Relaxed point defects in Hf2Ti3N4 (P-3m1)

Each is one defect in a periodic cell, named by the atoms that it adds and removes. Nearby atoms may have rearranged, and its site needn't be the most stable one. Unless it was free, the lattice is the bulk crystal's, which may come from another functional.

O in place of one N atom (Hf18N35OTi27), relaxed in r2SCAN:
81
Lattice="-9.2884 0 0 4.6442 -8.044 0 13.9325 -8.044 12.427" pbc="T T T"
Ti -1.582 -8.021 0.001
Ti 1.587 -8.021 0.001
Ti -4.641 -2.722 0.001
Ti -2.975 -5.293 0.05
Ti 2.981 -5.293 0.05
Ti 0.003 -0.135 0.05
N -3.097 -7.146 1.2
N 0.003 -7.14 1.219
N 3.103 -7.146 1.2
N -4.641 -4.472 1.2
N -1.547 -4.468 1.225
N 1.553 -4.468 1.225
N -6.197 -1.79 1.218
N -3.086 -1.79 1.219
N 0.003 -1.784 1.225
Hf 0.003 -8.936 2.523
Hf 4.647 -6.255 2.515
Hf 0.003 -3.573 2.51
Hf 3.093 -8.931 2.568
Hf 6.201 -8.931 2.568
Hf -1.546 -6.262 2.568
Hf 1.552 -6.262 2.568
Hf -3.1 -3.57 2.568
Hf 3.107 -3.571 2.568
N -1.542 -8.044 3.87
N 1.549 -8.044 3.87
N 4.647 -8.044 3.863
N -3.091 -5.36 3.863
N 0.003 -5.36 3.864
N 3.098 -5.36 3.863
N -4.641 -2.676 3.87
N -1.544 -2.68 3.864
N 1.55 -2.68 3.864
Ti 1.549 -9.829 5.038
Ti 4.647 -9.832 5.043
Ti 7.745 -9.829 5.038
Ti 0.003 -7.151 5.038
Ti 3.107 -7.144 5.036
Ti 6.187 -7.144 5.036
Ti -1.543 -4.466 5.042
Ti 1.549 -4.466 5.043
Ti 4.647 -4.476 5.036
Ti 4.647 -11.617 7.4
Ti 7.737 -11.614 7.383
Ti 10.846 -11.614 7.383
Ti 3.099 -8.943 7.383
Ti 6.196 -8.943 7.383
Ti 9.291 -8.936 7.413
Ti 1.545 -6.251 7.383
Ti 4.647 -6.255 7.393
Ti 7.75 -6.251 7.383
N 7.746 -13.407 8.569
N 10.837 -13.407 8.569
N 13.936 -13.402 8.563
N 6.193 -10.725 8.562
N 9.292 -10.722 8.57
N 12.39 -10.725 8.563
N 4.647 -8.039 8.569
N 7.745 -8.043 8.57
N 10.838 -8.043 8.569
Hf 9.291 -12.471 9.837
Hf 3.064 -7.169 9.837
Hf 6.23 -7.169 9.837
Hf 6.2 -12.514 9.881
Hf 12.383 -12.514 9.881
Hf 4.647 -9.825 9.881
Hf 7.734 -9.835 9.895
Hf 10.849 -9.835 9.894
Hf 9.292 -7.138 9.894
O 9.292 -14.299 11.184
N 12.368 -14.299 11.205
N 15.503 -14.298 11.205
N 7.753 -11.634 11.205
N 10.83 -11.634 11.205
N 13.936 -11.617 11.221
N 6.185 -8.919 11.205
N 9.292 -8.936 11.221
N 12.397 -8.919 11.205
Ti 13.936 -13.448 12.421
Ti 6.232 -10.702 12.421
Ti 12.351 -10.702 12.421

One interstitial He atom (HeHf18N36Ti27), relaxed in r2SCAN with the lattice free:
82
Lattice="-4.6497 -8.0536 0 0 16.1071 0 0 26.8452 -12.4463" pbc="T T T"
N -3.098 19.686 -11.244
N -1.543 22.375 -11.246
N 0 25.047 -11.246
N -3.098 25.054 -11.245
N -1.551 27.739 -11.244
N -3.107 30.429 -11.246
N 0 30.426 -11.244
N -1.552 33.108 -11.245
N 0 35.796 -11.245
Hf -3.106 17.894 -9.928
Hf -1.551 20.588 -9.928
Hf -3.094 23.262 -9.928
Hf 0 23.266 -9.907
Hf -1.543 25.947 -9.928
Hf -3.099 28.642 -9.928
Hf 0 28.635 -9.926
Hf -1.556 31.315 -9.928
Hf 0 34.004 -9.916
N -3.099 16.107 -8.604
N -1.525 18.777 -8.61
N -3.117 21.466 -8.582
N 0 21.475 -8.604
N -1.551 24.161 -8.604
N -3.125 26.831 -8.61
N 0 26.865 -8.582
N -1.533 29.52 -8.582
N 0 32.243 -8.61
Ti -2.982 19.619 -7.468
Ti -1.667 27.672 -7.468
Ti 0 30.56 -7.468
Ti -3.093 14.314 -7.421
Ti -1.56 16.996 -7.414
Ti 0 19.699 -7.414
Ti -1.556 22.367 -7.421
Ti -3.089 25.049 -7.414
Ti 0 25.063 -7.421
He 0 28.635 -6.782
Ti -3.101 7.158 -5.056
Ti -1.55 9.845 -5.056
Ti -3.098 12.527 -5.056
Ti -1.548 15.211 -5.056
Ti -3.1 17.899 -5.056
Ti 0 17.897 -5.067
Ti -1.552 20.58 -5.056
Ti 0 23.266 -5.062
Ti 0 12.528 -4.94
N -3.097 5.371 -3.861
N -1.549 8.053 -3.879
N -3.1 10.738 -3.877
N 0 10.735 -3.861
N -1.553 13.424 -3.861
N -3.101 16.107 -3.879
N 0 16.108 -3.877
N -1.549 18.791 -3.877
N 0 21.477 -3.879
Hf -1.552 6.262 -2.561
Hf -3.099 8.948 -2.56
Hf 0 8.951 -2.561
Hf -3.097 14.316 -2.561
Hf -1.55 17.002 -2.56
Hf 0 19.687 -2.56
Hf -3.097 3.578 -2.546
Hf -1.553 11.631 -2.546
Hf 0 14.321 -2.546
N -3.1 1.786 -1.231
N -1.547 4.476 -1.231
N -3.097 7.161 -1.231
N 0 7.159 -1.242
N -1.55 9.84 -1.231
N -3.103 12.53 -1.231
N 0 12.528 -1.221
N -1.553 15.214 -1.231
N 0 17.897 -1.24
Ti -1.558 -2.68 -0.009
Ti -3.099 0.001 -0.012
Ti -1.542 2.68 -0.015
Ti -3.091 5.374 -0.009
Ti 0 5.368 -0.012
Ti -1.551 8.054 -0.012
Ti -3.108 10.734 -0.015
Ti 0 10.728 -0.009
Ti 0 16.116 -0.015

One interstitial H atom (HHf18N36Ti27), relaxed in r2SCAN with the lattice free:
82
Lattice="-4.6462 -8.0475 0 0 16.095 0 0 26.825 -12.4363" pbc="T T T"
N -3.097 19.669 -11.226
N -4.644 22.353 -11.222
N -1.549 22.353 -11.222
N -3.097 25.034 -11.217
N -0.001 25.033 -11.222
N -4.644 27.714 -11.222
N -1.549 27.714 -11.222
N -3.097 30.399 -11.219
N -1.546 33.081 -11.222
Hf -4.645 15.198 -9.896
Hf -3.097 17.878 -9.903
Hf -1.546 20.564 -9.903
Hf -3.097 23.244 -9.895
Hf -1.546 25.929 -9.895
Hf -3.097 28.61 -9.896
Hf -0.001 28.611 -9.903
Hf -1.548 31.293 -9.896
Hf -0.001 33.976 -9.895
N -3.097 16.093 -8.578
N -4.645 18.775 -8.584
N -1.548 18.775 -8.584
N -3.097 21.456 -8.584
N 0 21.457 -8.578
N -4.644 24.14 -8.578
N -1.549 24.14 -8.578
N -3.097 26.821 -8.578
N -1.547 29.504 -8.578
Ti -4.643 11.621 -7.4
Ti -3.097 14.304 -7.397
Ti -1.546 16.984 -7.4
Ti -3.097 19.669 -7.449
Ti -1.547 22.353 -7.4
Ti -3.097 25.034 -7.397
Ti -0.001 25.032 -7.4
Ti -1.55 27.716 -7.4
Ti 0 30.401 -7.4
H -3.097 19.669 -5.663
Ti -3.097 7.153 -5.043
Ti -4.643 9.831 -5.043
Ti -1.55 9.831 -5.043
Ti -3.097 12.513 -5.048
Ti -0.026 12.531 -5.029
Ti -1.546 15.199 -5.048
Ti -3.097 17.849 -5.029
Ti -1.521 20.578 -5.029
Ti -0.001 23.246 -5.048
N -4.644 2.68 -3.862
N -3.097 5.36 -3.862
N -1.546 8.043 -3.864
N -3.097 10.729 -3.864
N -4.637 13.414 -3.862
N -1.557 13.414 -3.862
N -3.097 16.082 -3.862
N -0.001 16.091 -3.864
N -1.549 18.775 -3.862
Hf -3.097 14.304 -2.554
Hf -3.097 3.574 -2.531
Hf -4.644 6.258 -2.544
Hf -1.549 6.258 -2.544
Hf -3.097 8.939 -2.549
Hf -0.001 8.939 -2.544
Hf -4.644 11.619 -2.544
Hf -1.549 11.619 -2.544
Hf -1.546 16.986 -2.544
N -4.644 -0.898 -1.223
N -3.097 1.782 -1.221
N -1.545 4.469 -1.221
N -3.097 7.152 -1.222
N -4.644 9.832 -1.222
N -1.549 9.832 -1.222
N -3.097 12.517 -1.223
N -0.002 12.517 -1.221
N -1.549 15.197 -1.223
Ti -3.097 -0.001 -0.005
Ti -4.643 2.68 -0.002
Ti -1.55 2.68 -0.002
Ti -3.097 5.36 -0.002
Ti -0.001 5.361 -0.005
Ti -1.545 8.043 -0.007
Ti -3.097 10.73 -0.007
Ti -1.546 13.408 -0.005
Ti -0.002 16.09 -0.007

One interstitial Zn atom (Hf18N36Ti27Zn), relaxed in r2SCAN with the lattice free:
82
Lattice="-4.6671 -8.0837 0 0 16.1673 0 0 26.9456 -12.4987" pbc="T T T"
N -4.666 17.062 -11.303
N -3.108 19.76 -11.303
N -4.666 22.452 -11.294
N -1.559 22.456 -11.306
N -3.11 25.149 -11.294
N -4.666 27.838 -11.306
N -1.557 27.844 -11.303
N -3.106 30.54 -11.306
N -1.556 33.232 -11.294
Hf -4.666 15.258 -9.992
Hf -3.115 17.965 -9.979
Hf -4.666 20.652 -9.979
Hf -1.546 20.662 -9.992
Hf -3.108 23.35 -9.97
Hf -4.666 26.05 -9.97
Hf -1.55 26.049 -9.979
Hf -3.119 28.746 -9.992
Hf -1.558 31.434 -9.97
N -4.666 13.472 -8.667
N -3.084 16.159 -8.664
N -1.535 18.842 -8.664
N -4.666 18.861 -8.686
N -3.117 21.582 -8.664
N -1.581 24.243 -8.664
N -3.13 26.925 -8.664
N -1.548 29.665 -8.664
N -4.666 24.25 -8.639
Ti -4.666 16.884 -7.584
Ti -2.954 19.849 -7.584
Ti -1.711 27.933 -7.584
Ti -4.666 11.695 -7.454
Ti -3.128 14.36 -7.454
Ti -1.53 17.05 -7.454
Ti -1.538 22.444 -7.454
Ti -4.666 22.483 -7.454
Ti -3.136 25.133 -7.454
Zn -4.666 18.861 -6.264
Ti -3.128 7.194 -5.075
Ti -4.666 9.859 -5.075
Ti -3.136 12.588 -5.074
Ti -4.666 15.239 -5.074
Ti -1.538 15.278 -5.075
Ti -1.53 20.672 -5.074
Ti -4.666 4.67 -4.944
Ti -1.711 9.789 -4.944
Ti -2.954 17.872 -4.944
N -3.084 5.395 -3.864
N -4.666 8.083 -3.861
N -1.548 8.056 -3.864
N -3.13 10.796 -3.864
N -4.666 13.472 -3.89
N -1.581 13.479 -3.864
N -3.117 16.14 -3.864
N -1.535 18.88 -3.864
N -4.666 2.693 -3.842
Hf -1.558 6.288 -2.559
Hf -4.666 11.672 -2.559
Hf -3.108 14.372 -2.559
Hf -4.666 0.903 -2.549
Hf -3.115 3.589 -2.549
Hf -4.666 6.296 -2.537
Hf -3.119 8.976 -2.537
Hf -1.55 11.673 -2.549
Hf -1.546 17.059 -2.537
N -4.666 -0.898 -1.234
N -3.108 1.794 -1.225
N -4.666 4.492 -1.225
N -1.556 4.489 -1.234
N -3.106 7.182 -1.223
N -4.666 9.884 -1.223
N -1.557 9.878 -1.225
N -3.11 12.573 -1.234
N -1.559 15.266 -1.223
Ti -4.666 -2.696 -0.015
Ti -3.117 -0.012 -0.015
Ti -4.666 2.693 -0.005
Ti -1.549 2.704 -0.015
Ti -3.098 5.388 -0.015
Ti -4.666 8.083 -0.024
Ti -1.549 8.072 -0.015
Ti -3.117 10.788 -0.015
Ti -1.567 13.472 -0.015

One interstitial O atom (Hf18N36OTi27), relaxed in r2SCAN with the lattice free:
82
Lattice="-4.6403 -8.0372 0 0 16.0745 0 0 26.7908 -12.4718" pbc="T T T"
N -4.639 16.967 -11.264
N -3.094 19.645 -11.264
N -4.639 22.328 -11.253
N -1.547 22.325 -11.255
N -3.096 25.002 -11.253
N -4.639 27.682 -11.255
N -1.545 27.682 -11.264
N -3.092 30.362 -11.255
N -1.542 33.039 -11.253
Hf -4.639 15.182 -9.932
Hf -3.083 17.854 -9.945
Hf -4.639 20.55 -9.945
Hf -1.547 20.538 -9.932
Hf -3.095 23.219 -9.925
Hf -4.639 25.894 -9.925
Hf -1.556 25.891 -9.945
Hf -3.091 28.575 -9.932
Hf -1.543 31.256 -9.925
N -4.639 18.752 -8.719
N -4.639 13.394 -8.608
N -3.095 16.068 -8.611
N -1.543 18.757 -8.611
N -3.087 21.432 -8.611
N -4.639 24.111 -8.595
N -1.543 24.106 -8.611
N -3.095 26.794 -8.611
N -1.551 29.469 -8.611
Ti -4.639 11.615 -7.438
Ti -3.098 14.284 -7.438
Ti -4.639 17.006 -7.432
Ti -1.555 16.972 -7.417
Ti -3.127 19.626 -7.432
Ti -4.639 22.314 -7.417
Ti -1.54 22.321 -7.438
Ti -3.083 25.009 -7.417
Ti -1.512 27.663 -7.432
O -4.639 18.752 -6.243
Ti -4.639 4.424 -5.055
Ti -1.512 9.842 -5.055
Ti -3.083 12.496 -5.07
Ti -4.639 15.191 -5.07
Ti -3.127 17.879 -5.055
Ti -1.555 20.533 -5.07
Ti -3.098 7.146 -5.049
Ti -4.639 9.816 -5.049
Ti -1.54 15.184 -5.049
N -3.095 5.362 -3.876
N -4.639 8.036 -3.879
N -1.551 8.036 -3.876
N -3.095 10.71 -3.876
N -4.639 13.394 -3.892
N -1.543 13.399 -3.876
N -3.087 16.073 -3.876
N -1.543 18.748 -3.876
N -4.639 2.678 -3.768
Hf -4.639 6.248 -2.555
Hf -1.543 6.249 -2.562
Hf -3.091 8.93 -2.555
Hf -4.639 11.611 -2.562
Hf -3.095 14.286 -2.562
Hf -1.547 16.967 -2.555
Hf -4.639 0.881 -2.542
Hf -3.083 3.577 -2.542
Hf -1.556 11.614 -2.542
N -4.639 -0.898 -1.234
N -3.094 1.785 -1.223
N -4.639 4.463 -1.223
N -1.542 4.466 -1.234
N -3.092 7.143 -1.232
N -4.639 9.823 -1.232
N -1.545 9.823 -1.223
N -3.096 12.503 -1.234
N -1.547 15.18 -1.232
Ti -4.639 -2.68 -0.008
Ti -3.097 -0.008 -0.008
Ti -4.639 2.678 -0.006
Ti -1.542 2.685 -0.008
Ti -3.085 5.357 -0.008
Ti -4.639 8.036 -0.009
Ti -1.542 8.029 -0.008
Ti -3.097 10.722 -0.008
Ti -1.554 13.394 -0.008

One interstitial S atom (Hf18N36STi27), relaxed in r2SCAN with the lattice free:
82
Lattice="-4.654 -8.0609 0 0 16.1219 0 0 26.8699 -12.5642" pbc="T T T"
N -4.653 17.026 -11.368
N -3.099 19.717 -11.368
N -1.555 22.405 -11.356
N -4.653 27.771 -11.356
N -1.553 27.778 -11.368
N -3.097 30.466 -11.356
N -4.653 22.407 -11.35
N -3.106 25.087 -11.35
N -1.547 33.148 -11.35
Hf -3.092 17.918 -10.057
Hf -4.653 20.622 -10.057
Hf -1.56 25.979 -10.057
Hf -4.653 15.233 -10.035
Hf -1.547 20.613 -10.035
Hf -3.102 23.298 -10.015
Hf -4.653 25.985 -10.015
Hf -3.106 28.674 -10.035
Hf -1.551 31.359 -10.015
N -4.653 18.82 -8.878
N -4.653 13.446 -8.704
N -3.085 16.124 -8.711
N -1.535 18.81 -8.711
N -3.103 21.525 -8.711
N -4.653 24.194 -8.668
N -1.567 24.185 -8.711
N -3.117 26.871 -8.711
N -1.549 29.586 -8.711
Ti -4.653 16.954 -7.62
Ti -3.037 19.753 -7.62
Ti -1.615 27.814 -7.62
Ti -4.653 11.672 -7.506
Ti -3.117 14.333 -7.506
Ti -1.537 17.02 -7.493
Ti -4.653 22.418 -7.493
Ti -1.536 22.394 -7.506
Ti -3.115 25.081 -7.493
S -4.653 18.82 -6.293
Ti -3.117 7.185 -5.081
Ti -4.653 9.846 -5.081
Ti -3.115 12.558 -5.094
Ti -4.653 15.221 -5.094
Ti -1.536 15.246 -5.081
Ti -1.537 20.619 -5.094
Ti -4.653 4.564 -4.967
Ti -1.615 9.826 -4.967
Ti -3.037 17.887 -4.967
N -3.085 5.393 -3.875
N -4.653 8.072 -3.883
N -1.549 8.053 -3.875
N -3.117 10.769 -3.875
N -4.653 13.446 -3.919
N -1.567 13.454 -3.875
N -3.103 16.114 -3.875
N -1.535 18.83 -3.875
N -4.653 2.698 -3.709
Hf -4.653 6.285 -2.552
Hf -1.551 6.281 -2.572
Hf -3.106 8.965 -2.552
Hf -4.653 11.654 -2.572
Hf -3.102 14.341 -2.572
Hf -1.547 17.026 -2.552
Hf -4.653 0.895 -2.53
Hf -3.092 3.599 -2.53
Hf -1.56 11.66 -2.53
N -4.653 -0.889 -1.237
N -3.099 1.801 -1.218
N -4.653 4.492 -1.218
N -1.547 4.491 -1.237
N -3.097 7.173 -1.231
N -4.653 9.869 -1.231
N -1.553 9.862 -1.218
N -3.106 12.552 -1.237
N -1.555 15.234 -1.231
Ti -3.108 -5.352 -0.011
Ti -4.653 -2.676 -0.011
Ti -1.563 -2.676 -0.011
Ti -3.108 0 -0.011
Ti -4.653 2.698 -0.006
Ti -1.544 2.708 -0.011
Ti -3.089 5.385 -0.011
Ti -4.653 8.072 -0.017
Ti -1.544 8.061 -0.011
